Relaxed surfaces of K3CrMnO8 (R3m)

Miller indices refer to the conventional cell with roughly a = 5.7 Å, c = 21.2 Å. A slab's termination, or an adsorbate's site, needn't be the most stable one. Unless it was free, the lattice is the bulk crystal's, which may come from another functional.

A (0001) slab (2 Cr, 6 K, 2 Mn and 16 O atoms), relaxed in r2SCAN with the first 10 atoms held:
26
Lattice="5.7545 0 0 -2.8773 4.9836 0 0 0 28.1428" pbc="T T F"
Cr 0 0 12.179
O 0 1.542 12.746
O -1.542 4.212 12.746
O 1.542 4.212 12.746
K 2.877 1.661 13.309
K 0 3.322 14.834
O 1.306 0.754 15.572
O 4.449 0.754 15.572
O 2.877 3.476 15.572
Mn 0 0 16.104
K 0 0 8.03
O 2.877 0.15 8.406
O 1.568 2.417 8.406
O 4.186 2.417 8.406
Mn 2.877 1.661 8.953
O 0 0 10.532
O 2.877 1.661 10.543
K 0 3.322 10.718
O 0 3.322 17.541
O 0 0 17.688
K 2.877 1.661 17.82
Cr 0 3.322 19.195
O -1.33 2.555 19.763
O 1.33 2.555 19.763
O 0 4.858 19.763
K 0 0 20.365

A (11-20) slab (4 Cr, 12 K, 4 Mn and 32 O atoms), relaxed in r2SCAN with the first 22 atoms held:
52
Lattice="7.7972 0 0 3.5502 9.017 0 0 0 26.8631" pbc="T T F"
Mn 5.674 0.836 11.993
O 7.11 1.512 11.993
O 4.55 1.973 11.993
K 1.729 2.651 11.993
K 5.785 4.561 11.993
K 9.491 6.306 11.993
O 6.843 7.027 11.993
O 4.19 7.482 11.993
Cr 5.673 8.181 11.993
O 2.307 0.103 13.329
O 9.064 8.944 13.299
O 7.981 4.611 13.535
O 3.39 4.436 13.564
K 0.112 0.053 14.87
K 3.817 1.798 14.87
O 1.169 2.518 14.87
O 6.313 2.974 14.87
Cr 7.797 3.672 14.87
Mn 3.551 5.345 14.87
O 4.986 6.021 14.87
O 10.223 6.482 14.87
K 7.403 7.159 14.87
O 3.375 4.661 7.782
O 7.659 4.51 7.872
O 1.242 2.487 9.034
Mn 3.496 5.597 9.043
O 4.837 6.457 8.951
K 3.822 2.15 9.123
Cr 7.762 3.527 9.144
O 10.062 6.621 9.112
K 7.409 6.829 9.236
O 6.386 2.626 9.305
K 7.839 0.138 9.363
O 3.509 4.677 10.363
O 7.973 4.48 10.488
O 2.321 0.094 10.644
O 9.047 8.934 10.696
O 3.373 4.426 16.167
O 7.995 4.603 16.219
O 5.85 8.988 16.375
O 5.632 0.168 16.5
K 5.716 4.646 17.5
K 1.736 2.321 17.628
O 4.263 7.135 17.558
K 9.496 6.658 17.74
Cr 5.639 8.035 17.719
Mn 5.62 1.088 17.82
O 4.388 2.112 17.751
O 6.916 6.995 17.829
O 6.96 1.949 17.912
O 1.985 0.001 18.991
O 5.499 0.152 19.081

A (0001) slab (2 Cr, 6 K, 2 Mn and 16 O atoms), relaxed in r2SCAN with the first 13 atoms held:
26
Lattice="5.7545 0 0 -2.8773 4.9836 0 0 0 29.7657" pbc="T T F"
K 0 3.322 12.074
O 1.306 0.754 12.812
O 4.449 0.754 12.812
O 2.877 3.476 12.812
Mn 0 0 13.345
O 0 3.322 14.834
O 0 0 14.932
K 2.877 1.661 15.033
Cr 0 3.322 16.474
O -1.336 2.551 17.04
O 1.336 2.551 17.04
O 0 4.865 17.04
K 0 0 17.603
O 0 0 7.696
K 0 3.322 7.98
Cr 0 0 9.335
O 0 1.549 9.883
O -1.536 4.209 9.883
O 1.536 4.209 9.883
K 2.877 1.661 10.715
K 2.877 1.661 19.247
O 0 1.812 19.792
O -1.308 4.077 19.792
O 1.308 4.077 19.792
Mn 0 3.322 20.332
O 0 3.322 21.903

A (01-15) slab (4 Cr, 12 K, 4 Mn and 32 O atoms), relaxed in r2SCAN with the first 20 atoms held:
52
Lattice="5.7545 0 0 2.8773 10.8971 0 0 0 27.4632" pbc="T T F"
O 2.877 3.322 11.689
K 5.755 3.778 12.041
Mn 5.755 8.12 12.022
K 2.877 6.031 12.128
K 2.877 10.478 12.233
Cr 2.877 1.78 12.256
O 5.755 6.626 12.592
O 1.542 1.559 13.187
O 4.213 1.559 13.187
O 5.755 9.147 13.231
O 2.877 7.817 14.232
O 1.571 4.551 14.354
O 4.183 4.551 14.354
O 2.877 10.421 14.915
Mn 2.877 4.321 15.247
K 5.755 10.876 15.267
K 5.755 2.232 15.354
K 5.755 6.68 15.459
Cr 2.877 8.879 15.482
O 2.877 2.827 15.818
O 5.755 4.563 7.846
O 1.309 1.171 7.915
O 4.446 1.171 7.915
O 5.755 7.206 8.42
Mn 5.755 0.914 8.779
K 2.877 7.428 8.927
K 2.877 3.351 8.996
Cr 5.755 5.662 9.026
K 5.755 9.904 9.002
O 2.877 10.267 9.263
O 5.755 1.876 10.045
O 4.404 5.441 9.952
O 7.105 5.441 9.952
O 2.877 0.715 11.006
O 4.449 8.353 11.124
O 7.06 8.353 11.124
O 4.218 8.664 16.402
O 7.291 8.664 16.402
O 2.877 5.352 16.451
O 5.755 4.112 17.308
O 1.318 0.706 17.691
O 4.437 0.706 17.691
O 5.755 6.692 18.172
K 5.755 9.275 18.431
Mn 5.755 0.463 18.575
K 2.877 2.971 18.631
Cr 5.755 5.095 18.637
K 2.877 6.907 18.642
O 2.877 9.855 19.128
O 1.343 4.834 19.518
O 4.412 4.834 19.518
O 5.755 1.472 19.787

A (01-18) slab (5 Cr, 15 K, 5 Mn and 40 O atoms), relaxed in r2SCAN with the first 26 atoms held:
65
Lattice="5.7545 0 0 0 15.0456 0 0 0 28.8865" pbc="T T F"
K 2.877 3.818 12.352
O 1.542 14.269 12.427
O 4.213 14.269 12.427
O 0 9.514 12.453
Mn 0 5.881 12.695
O 0 4.299 12.932
K 2.877 8.139 13.407
O 0 11.91 13.679
Cr 0 10.282 13.901
O 0 6.625 14.097
K 2.877 12.279 14.12
O 1.571 1.895 14.208
O 4.183 1.895 14.208
K 0 14.462 14.688
O 2.877 5.112 14.789
O 1.336 9.867 14.763
O 4.419 9.867 14.763
Mn 2.877 1.479 15.032
O 2.877 14.943 15.268
K 0 3.738 15.744
O 2.877 7.508 16.015
Cr 2.877 5.88 16.238
O 2.877 2.223 16.434
K 0 7.877 16.457
O 1.306 12.539 16.544
O 4.449 12.539 16.544
O 0 3.143 7.88
K 2.877 1.854 8.839
O 0 5.668 8.895
Cr 0 4.048 9.224
O 1.567 10.592 9.48
O 4.188 10.592 9.48
K 2.877 5.852 9.56
O 1.349 3.671 10.098
O 4.406 3.671 10.098
O 2.877 14.066 10.1
K 0 8.248 10.158
Mn 2.877 10.167 10.276
O 2.877 8.557 10.443
K 0 12.435 11.09
O 2.877 1.325 11.409
Cr 2.877 14.728 11.588
O 2.877 10.862 11.705
K 0 1.636 11.903
O 1.305 6.302 11.864
O 4.449 6.302 11.864
O 0 0.947 16.922
O 1.537 5.469 17.082
O 4.218 5.469 17.082
K 2.877 9.953 17.051
Mn 0 12.124 17.376
O 0 10.546 17.616
K 2.877 14.433 18.091
O 0 3.217 18.409
Cr 0 1.559 18.46
O 0 12.879 18.762
K 2.877 3.332 18.917
O 1.573 8.056 18.892
O 4.181 8.056 18.892
O 1.342 1.084 19.248
O 4.413 1.084 19.248
K 0 5.723 19.246
Mn 2.877 7.631 19.721
O 2.877 6.038 19.953
O 2.877 8.363 21.112
